Relaxed crystal structures

In2SiSe (I-42d), relaxed in r2SCAN+rVV10:
{"group": "I-42d", "cell": {"a": 6.08, "c": 12.363}, "sites": [["In", "8d", 0.2236, 0.25, 0.125], ["Si", "4a", 0, 0, 0], ["Se", "4b", 0, 0, 0.5]]}

Al2GeSe (I-42d), relaxed in r2SCAN+rVV10:
{"group": "I-42d", "cell": {"a": 5.707, "c": 11.546}, "sites": [["Al", "8d", 0.2321, 0.25, 0.125], ["Ge", "4a", 0, 0, 0], ["Se", "4b", 0, 0, 0.5]]}
